Relaxed point defects in AgGe2As3 (Cc)

Each is one defect in a periodic cell, named by the atoms that it adds and removes. Nearby atoms may have rearranged, and its site needn't be the most stable one. Unless it was free, the lattice is the bulk crystal's, which may come from another functional.

One Ag vacancy (Ag7As24Ge16), relaxed in r2SCAN:
47
Lattice="-5.6609 6.1523 6.6365 -5.6609 -6.1523 6.6365 25.3617 0 -13.263" pbc="T T T"
As 21.909 -0.971 -10.797
Ge 20.683 1.035 -9.981
As 17.299 -1.12 -7.39
Ge 19.6 -1.07 -6.667
Ag 16.123 1.012 -6.628
As 12.731 -0.961 -4.159
As 16.254 -3.094 -4.103
As 9.243 1.12 -4.091
As 16.199 1.121 -4.092
As 12.759 3.011 -4.13
Ge 11.633 -3.017 -3.328
Ag 8.09 -1.027 -3.335
Ge 11.512 1.03 -3.271
Ge 15.136 3.142 -3.273
Ag 15.107 -0.997 -3.122
As 8.068 -5.194 -0.919
As 4.591 0.955 -0.859
As 11.667 -3.025 -0.797
As 8.159 -1.12 -0.799
As 11.817 0.968 -0.774
As 8.177 3.124 -0.81
Ge 3.328 -1.046 -0.066
Ge 7.038 -3.125 -0.027
Ge 10.45 -0.991 -0.027
Ag 7.001 1 0.013
Ge 10.583 2.986 -0.008
Ge 6.874 5.109 -0.028
As 0.093 1.226 2.111
As 3.549 -0.981 2.437
As 0.054 -3.12 2.496
As 7.072 1.123 2.545
As 3.582 2.99 2.487
Ag -0.97 -0.833 3.209
Ge 2.24 1.001 3.201
Ge -1.021 3.076 3.246
Ge 2.457 -3.028 3.295
Ag 5.944 -1.016 3.352
As -1.041 -1.174 5.76
As -4.54 0.959 5.778
As -1.019 3.118 5.787
As -4.635 -3.185 5.888
As -4.685 5.211 6.042
Ge -2.195 -3.148 6.595
Ag -2.121 0.962 6.647
Ge -5.619 3.045 6.6
As -5.649 -0.966 9.094
Ge -6.872 1.034 9.918
